Relaxed structures: AlP/In0.0625Ga0.9375P0.75Sb0.25 on GaP(001)

Each layer is strained to the substrate's lattice, and an alloy is one quasirandom cell.

Bulk In0.0625Ga0.9375P0.75Sb0.25, strained in its (001) plane (15 Ga, 1 In, 12 P and 4 Sb atoms), relaxed in r2SCAN+rVV10:
32
Lattice="7.6863 0 0 0 7.6863 0 0 0 11.5911" pbc="T T T"
Ga 3.986 3.842 0.636
Ga 7.498 3.714 0.737
Ga 3.894 0.009 0.776
In 0.014 0.108 0.905
Sb 1.921 3.832 2.173
P 5.72 3.817 2.209
P 2.064 0.019 2.321
P 5.663 0.01 2.301
Ga 5.732 1.931 3.611
Ga 5.74 5.744 3.591
Ga 1.955 1.838 3.778
Ga 1.932 5.857 3.757
P 7.624 1.907 5.037
P 7.614 5.783 5.033
P 3.909 1.92 5.05
P 3.899 5.766 5.06
Ga 3.959 0.024 6.399
Ga 3.96 3.82 6.384
Ga 7.556 3.849 6.412
Ga 7.53 7.685 6.43
P 5.721 0.032 7.902
Sb 1.947 3.812 7.927
P 5.725 3.823 7.898
Sb 1.924 0.028 7.95
Ga 5.651 5.785 9.213
Ga 5.727 1.912 9.344
Ga 2.136 5.749 9.536
Ga 1.918 1.937 9.657
P 7.585 1.959 10.821
Sb 7.642 5.717 10.799
P 3.909 1.896 10.903
P 3.984 5.797 10.907

A superlattice of the two layers (24 Al, 22 Ga, 2 In, 43 P and 5 Sb atoms), relaxed in r2SCAN:
96
Lattice="7.6863 0 0 0 7.6863 0 0 0 33.8656" pbc="T T T"
Al 0.008 3.843 0.591
Al 7.663 7.684 0.625
Al 3.844 3.855 0.66
Al 3.87 7.667 0.663
P 1.908 3.846 2.004
P 5.786 3.847 2.002
P 1.913 7.679 1.995
P 5.777 7.679 2.04
Al 1.917 1.917 3.374
Al 5.771 1.929 3.388
Al 1.914 5.765 3.384
Al 5.775 5.755 3.398
P 0.004 1.922 4.763
P 3.84 1.923 4.755
P 0.004 5.762 4.774
P 3.841 5.761 4.758
Al 0 0.002 6.139
Al 3.842 0 6.134
Al 0.001 3.84 6.143
Al 3.84 3.841 6.138
P 1.92 0.001 7.514
P 5.765 0.001 7.513
P 1.92 3.842 7.516
P 5.763 3.842 7.517
Al 1.916 1.922 8.891
Al 5.765 1.919 8.894
Al 1.915 5.764 8.889
Al 5.766 5.766 8.892
P 0 1.925 10.277
P 3.838 1.918 10.26
P -0.001 5.761 10.277
P 3.837 5.769 10.258
Al 3.826 0 11.639
Al 3.841 3.844 11.623
Al 0.006 0.001 11.651
Al 7.68 3.843 11.666
P 1.921 0.001 13.046
P 5.752 0.002 12.997
P 1.942 3.842 13.018
P 5.735 3.843 13.024
Al 1.939 1.937 14.415
Al 5.734 1.905 14.385
Al 1.94 5.749 14.41
Al 5.734 5.784 14.38
P 7.664 1.978 15.713
P 7.665 5.705 15.703
P 3.851 1.89 15.821
P 3.852 5.801 15.818
Ga 3.941 3.847 17.135
Ga 7.562 3.847 17.107
Ga 3.834 0 17.277
In 0.026 7.678 17.251
P 5.764 3.85 18.6
Sb 1.898 3.852 18.671
P 5.687 7.682 18.701
P 2.009 7.682 18.79
Ga 5.766 1.938 20.005
Ga 5.744 5.75 20.029
Ga 1.92 1.829 20.229
Ga 1.929 5.863 20.252
P 3.92 1.92 21.452
P 7.61 1.907 21.501
P 3.913 5.77 21.519
P 7.603 5.785 21.502
Ga 3.969 0.039 22.843
Ga 3.965 3.808 22.825
Ga 7.524 0.001 22.896
Ga 7.552 3.85 22.877
Sb 1.931 0.032 24.407
P 5.718 0.037 24.367
Sb 1.953 3.809 24.384
P 5.721 3.819 24.358
Ga 5.653 5.784 25.673
Ga 5.731 1.913 25.81
Ga 2.14 5.75 26
Ga 1.92 1.938 26.125
P 7.583 1.958 27.293
Sb 7.641 5.713 27.271
P 3.918 1.896 27.37
P 3.993 5.797 27.373
Ga 4.005 3.841 28.696
Ga 3.909 0.01 28.836
Ga 7.491 3.709 28.811
In 7.682 0.109 28.975
Sb 1.935 3.824 30.212
P 5.717 3.81 30.307
P 2.072 0.024 30.353
P 5.656 0.016 30.403
Ga 5.717 1.931 31.745
Ga 5.745 5.743 31.696
Ga 1.987 1.834 31.819
Ga 1.945 5.86 31.771
P 7.678 1.902 33.095
P 3.863 5.76 33.138
P 7.671 5.782 33.088
P 3.87 1.918 33.201
